Relaxed point defects in MoPdSi (Pnma)

Each is one defect in a periodic cell, named by the atoms that it adds and removes. Nearby atoms may have rearranged, and its site needn't be the most stable one. Unless it was free, the lattice is the bulk crystal's, which may come from another functional.

One Pd vacancy (Mo16Pd15Si16), relaxed in r2SCAN:
47
Lattice="-6.0227 0 7.3089 -6.0227 0 -7.3089 6.0227 -7.7664 0" pbc="T T T"
Mo 0.194 -6.796 -6.015
Mo -2.885 -2.868 -4.922
Si -4.507 -4.83 -4.531
Si -4.567 -0.841 -4.451
Pd -0.885 -4.861 -4.124
Pd -6.907 -0.964 -4.124
Pd -5.153 -2.881 -3.156
Si -1.379 -6.796 -2.78
Si -1.532 -2.904 -2.797
Mo -3.179 -4.869 -2.399
Mo -9.202 -0.955 -2.399
Mo -3.191 -0.916 -2.392
Mo -6.177 -4.854 -1.267
Mo -0.156 -4.929 -1.273
Mo -6.179 -0.896 -1.273
Si 1.5 -6.796 -1.141
Si -4.519 -6.796 -0.899
Si -4.52 -2.895 -0.858
Si 1.503 -2.93 -0.858
Pd -2.149 -6.796 -0.486
Pd 3.901 -6.796 -0.466
Pd -8.157 -2.903 -0.497
Pd -2.134 -2.922 -0.497
Pd -3.908 -4.856 0.499
Pd 2.135 -4.894 0.471
Pd -9.931 -0.969 0.499
Pd -3.887 -0.931 0.471
Si -1.516 -4.852 0.879
Si -7.522 -4.842 0.879
Si -7.539 -0.973 0.879
Si -1.499 -0.983 0.879
Mo 0.183 -6.796 1.193
Mo -5.846 -2.902 1.274
Mo 0.176 -2.923 1.274
Mo -2.88 -6.796 2.402
Mo 3.204 -6.796 2.415
Mo -2.885 -2.957 2.387
Si -4.507 -0.994 2.778
Si -4.567 -4.984 2.858
Pd -0.874 -4.858 3.169
Pd -6.896 -0.966 3.169
Pd 0.888 -6.796 4.105
Pd -5.153 -2.944 4.153
Si -1.485 -6.796 4.533
Si -1.532 -2.921 4.511
Mo -3.191 -4.908 4.917
Mo -6.177 -0.971 6.042
